Relaxed structures: LiGeBiSe3

The Li and Bi atoms of LiGeBiSe3 were arranged in different patterns on the sites that they share. All patterns used one cell of 24 atoms with 8 of these sites, and the atoms and the lattice relaxed.

LiGeBiSe3 (P3m1), P3m1 order with 33% unlike pairs, relaxed in HSE06 (our DFT code):
{"group": "P3m1", "cell": {"a": 4.047, "c": 10.06}, "sites": [["Bi", "1b", "1/3", "2/3", 0.6694], ["Ge", "1c", "2/3", "1/3", 0.3024], ["Li", "1a", 0, 0, 0.9936], ["Se", "1a", 0, 0, 0.4981], ["Se", "1b", "1/3", "2/3", 0.1679], ["Se", "1c", "2/3", "1/3", 0.8477]]}

LiGeBiSe3 (P3m1), P3m1 order with 33% unlike pairs, relaxed in PBEsol (our DFT code):
{"group": "P3m1", "cell": {"a": 4.017, "c": 9.863}, "sites": [["Bi", "1b", "1/3", "2/3", 0.3318], ["Ge", "1c", "2/3", "1/3", 0.6953], ["Li", "1a", 0, 0, 0.997], ["Se", "1a", 0, 0, 0.5106], ["Se", "1b", "1/3", "2/3", 0.8357], ["Se", "1c", "2/3", "1/3", 0.1505]]}

LiGeBiSe3 (P3m1), P3m1 order with 33% unlike pairs, relaxed in r2SCAN (our DFT code):
{"group": "P3m1", "cell": {"a": 4.058, "c": 10.1}, "sites": [["Bi", "1c", "2/3", "1/3", 0.6692], ["Ge", "1b", "1/3", "2/3", 0.3021], ["Li", "1a", 0, 0, 0.9929], ["Se", "1a", 0, 0, 0.4981], ["Se", "1b", "1/3", "2/3", 0.8485], ["Se", "1c", "2/3", "1/3", 0.1684]]}

LiGeBiSe3 (P3m1), P3m1 order with 33% unlike pairs, relaxed in BLYP (VASP):
{"group": "P3m1", "cell": {"a": 4.182, "c": 10.828}, "sites": [["Bi", "1b", "1/3", "2/3", 0.3255], ["Ge", "1c", "2/3", "1/3", 0.7038], ["Li", "1a", 0, 0, 0.0389], ["Se", "1a", 0, 0, 0.4811], ["Se", "1b", "1/3", "2/3", 0.825], ["Se", "1c", "2/3", "1/3", 0.1467]]}

LiGeBiSe3 (Pm), relaxed in HSE06 (our DFT code):
{"group": "Pm", "cell": {"a": 7.028, "b": 4.068, "c": 10.208, "beta": 90.83}, "sites": [["Bi", "1a", 0.4852, 0, 0.0137], ["Bi", "1a", 0.8262, 0, 0.3647], ["Ge", "1a", 0.1445, 0, 0.694], ["Ge", "1b", 0.6632, 0.5, 0.6691], ["Li", "1b", 0.0024, 0.5, 0.0267], ["Li", "1b", 0.3198, 0.5, 0.3151], ["Se", "1a", 0.1728, 0, 0.158], ["Se", "1a", 0.5071, 0, 0.5011], ["Se", "1a", 0.8491, 0, 0.8199], ["Se", "1b", 0.0202, 0.5, 0.5022], ["Se", "1b", 0.3363, 0.5, 0.8174], ["Se", "1b", 0.6733, 0.5, 0.1598]]}

LiGeBiSe3 (Pm), relaxed in PBEsol (our DFT code):
{"group": "Pm", "cell": {"a": 6.932, "b": 4.032, "c": 9.981, "beta": 90.05}, "sites": [["Bi", "1b", 0.4858, 0.5, 0.9933], ["Bi", "1b", 0.8264, 0.5, 0.6419], ["Ge", "1a", 0.6655, 0, 0.3321], ["Ge", "1b", 0.1443, 0.5, 0.3151], ["Li", "1a", 0.0062, 0, 0.9792], ["Li", "1a", 0.3249, 0, 0.6845], ["Se", "1a", 0.0267, 0, 0.4909], ["Se", "1a", 0.3311, 0, 0.1785], ["Se", "1a", 0.6766, 0, 0.8343], ["Se", "1b", 0.1681, 0.5, 0.8375], ["Se", "1b", 0.4987, 0.5, 0.494], ["Se", "1b", 0.8456, 0.5, 0.1769]]}

LiGeBiSe3 (Pm), relaxed in r2SCAN (our DFT code):
{"group": "Pm", "cell": {"a": 7.073, "b": 4.079, "c": 10.2, "beta": 90.92}, "sites": [["Bi", "1b", 0.4843, 0.5, 0.0129], ["Bi", "1b", 0.8282, 0.5, 0.3636], ["Ge", "1a", 0.6594, 0, 0.6693], ["Ge", "1b", 0.1396, 0.5, 0.694], ["Li", "1a", 0.3169, 0, 0.3147], ["Li", "1a", 0.9984, 0, 0.0238], ["Se", "1a", 0.0243, 0, 0.5025], ["Se", "1a", 0.3387, 0, 0.8165], ["Se", "1a", 0.6742, 0, 0.1612], ["Se", "1b", 0.173, 0.5, 0.1575], ["Se", "1b", 0.5108, 0.5, 0.5028], ["Se", "1b", 0.852, 0.5, 0.823]]}

LiGeBiSe3 (Cm), relaxed in HSE06 (our DFT code):
{"group": "Cm", "cell": {"a": 14.338, "b": 8.142, "c": 10.005, "beta": 90.35}, "sites": [["Bi", "2a", 0.0113, 0.5, 0.989], ["Bi", "2a", 0.1739, 0, 0.6395], ["Bi", "4b", 0.2525, 0.248, 0.997], ["Ge", "2a", 0.3194, 0, 0.3248], ["Ge", "2a", 0.3588, 0.5, 0.3131], ["Ge", "4b", 0.0828, 0.2701, 0.3594], ["Li", "2a", 0.1598, 0.5, 0.6784], ["Li", "2a", 0.4846, 0.5, 0.9654], ["Li", "4b", 0.4194, 0.2793, 0.6748], ["Se", "2a", 0.0148, 0.5, 0.5012], ["Se", "2a", 0.1659, 0.5, 0.1691], ["Se", "2a", 0.1737, 0, 0.1695], ["Se", "2a", 0.3265, 0.5, 0.8196], ["Se", "2a", 0.3358, 0, 0.8175], ["Se", "2a", 0.4941, 0.5, 0.4948], ["Se", "4b", 0.0767, 0.2479, 0.8323], ["Se", "4b", 0.2446, 0.249, 0.487], ["Se", "4b", 0.4146, 0.2626, 0.1667]]}

LiGeBiSe3 (Cm), relaxed in PBEsol (our DFT code):
{"group": "Cm", "cell": {"a": 13.925, "b": 8.009, "c": 9.904, "beta": 90.56}, "sites": [["Bi", "2a", 0.0055, 0.5, 0.0002], ["Bi", "2a", 0.1713, 0, 0.3546], ["Bi", "4b", 0.2499, 0.2477, 0.0051], ["Ge", "2a", 0.3317, 0, 0.6687], ["Ge", "2a", 0.345, 0.5, 0.6718], ["Ge", "4b", 0.0803, 0.2582, 0.6498], ["Li", "2a", 0.1685, 0.5, 0.3241], ["Li", "2a", 0.4968, 0.5, 0.024], ["Li", "4b", 0.4156, 0.2617, 0.3392], ["Se", "2a", 0.1627, 0, 0.8286], ["Se", "2a", 0.1684, 0.5, 0.8221], ["Se", "2a", 0.3349, 0.5, 0.1762], ["Se", "2a", 0.3406, 0, 0.1852], ["Se", "2a", 0.4928, 0.5, 0.504], ["Se", "2a", 0.499, 0, 0.5075], ["Se", "4b", 0.0795, 0.2491, 0.1743], ["Se", "4b", 0.2487, 0.2605, 0.5118], ["Se", "4b", 0.4175, 0.259, 0.8281]]}

LiGeBiSe3 (Cm), relaxed in r2SCAN (our DFT code):
{"group": "Cm", "cell": {"a": 14.368, "b": 8.168, "c": 10.03, "beta": 90.26}, "sites": [["Bi", "2a", 0.0106, 0.5, 0.9909], ["Bi", "2a", 0.1734, 0, 0.6414], ["Bi", "4b", 0.2522, 0.2484, 0.9966], ["Ge", "2a", 0.3177, 0, 0.3249], ["Ge", "2a", 0.3608, 0.5, 0.3125], ["Ge", "4b", 0.0831, 0.2714, 0.3604], ["Li", "2a", 0.1601, 0.5, 0.6793], ["Li", "2a", 0.4852, 0.5, 0.9667], ["Li", "4b", 0.4184, 0.2774, 0.6732], ["Se", "2a", 0.0151, 0.5, 0.5022], ["Se", "2a", 0.1657, 0.5, 0.1697], ["Se", "2a", 0.1732, 0, 0.169], ["Se", "2a", 0.3269, 0.5, 0.8189], ["Se", "2a", 0.3363, 0, 0.8165], ["Se", "2a", 0.4938, 0.5, 0.4943], ["Se", "4b", 0.0768, 0.2475, 0.832], ["Se", "4b", 0.2448, 0.2487, 0.4867], ["Se", "4b", 0.4152, 0.2628, 0.1661]]}

LiGeBiSe3 (P3m1), P3m1 order with 50% unlike pairs, relaxed in HSE06 (our DFT code):
{"group": "P3m1", "cell": {"a": 8.078, "c": 10.141}, "sites": [["Bi", "1c", "2/3", "1/3", 0.3263], ["Bi", "3d", 0.0052, 0.5026, 0.0027], ["Ge", "1b", "1/3", "2/3", 0.6685], ["Ge", "3d", 0.3304, 0.1652, 0.6476], ["Li", "1a", 0, 0, 0.9794], ["Li", "3d", 0.1667, 0.3335, 0.3287], ["Se", "1a", 0, 0, 0.5127], ["Se", "1b", "1/3", "2/3", 0.1863], ["Se", "1c", "2/3", "1/3", 0.8381], ["Se", "3d", 0.0053, 0.5026, 0.5176], ["Se", "3d", 0.1643, 0.3286, 0.8426], ["Se", "3d", 0.3218, 0.1609, 0.1849]]}

LiGeBiSe3 (P3m1), P3m1 order with 50% unlike pairs, relaxed in PBEsol (our DFT code):
{"group": "P3m1", "cell": {"a": 8.009, "c": 9.909}, "sites": [["Bi", "1c", "2/3", "1/3", 0.3379], ["Bi", "3d", 0.0013, 0.5007, 0.0051], ["Ge", "1b", "1/3", "2/3", 0.6778], ["Ge", "3d", 0.3273, 0.1637, 0.6507], ["Li", "1a", 0, 0, 0.9944], ["Li", "3d", 0.1676, 0.3352, 0.3433], ["Se", "1a", 0, 0, 0.505], ["Se", "1b", "1/3", "2/3", 0.1871], ["Se", "1c", "2/3", "1/3", 0.8275], ["Se", "3d", 0.0075, 0.5038, 0.51], ["Se", "3d", 0.1632, 0.3264, 0.8308], ["Se", "3d", 0.3144, 0.1572, 0.178]]}

LiGeBiSe3 (P3m1), P3m1 order with 50% unlike pairs, relaxed in r2SCAN (our DFT code):
{"group": "P3m1", "cell": {"a": 8.105, "c": 10.112}, "sites": [["Bi", "1c", "2/3", "1/3", 0.3322], ["Bi", "3d", 0.0029, 0.5015, 0.0042], ["Ge", "1b", "1/3", "2/3", 0.682], ["Ge", "3d", 0.3309, 0.1654, 0.6451], ["Li", "1a", 0, 0, 0.9932], ["Li", "3d", 0.1673, 0.3346, 0.3314], ["Se", "1a", 0, 0, 0.5093], ["Se", "1b", "1/3", "2/3", 0.1868], ["Se", "1c", "2/3", "1/3", 0.8362], ["Se", "3d", 0.0029, 0.5014, 0.5139], ["Se", "3d", 0.1657, 0.3314, 0.8384], ["Se", "3d", 0.3192, 0.1596, 0.1816]]}

LiGeBiSe3 (P3m1), P3m1 order with 50% unlike pairs, relaxed in BLYP (VASP):
{"group": "P3m1", "cell": {"a": 8.358, "c": 11.281}, "sites": [["Bi", "1c", "2/3", "1/3", 0.3243], ["Bi", "3d", 0.0058, 0.5029, 0.0049], ["Ge", "1b", "1/3", "2/3", 0.653], ["Ge", "3d", 0.331, 0.1655, 0.6479], ["Li", "1a", 0, 0, 0.9426], ["Li", "3d", 0.1676, 0.3352, 0.2773], ["Se", "1a", 0, 0, 0.5328], ["Se", "1b", "1/3", "2/3", 0.186], ["Se", "1c", "2/3", "1/3", 0.8625], ["Se", "3d", 0.0006, 0.5003, 0.5342], ["Se", "3d", 0.1664, 0.3328, 0.8663], ["Se", "3d", 0.3331, 0.1665, 0.1968]]}
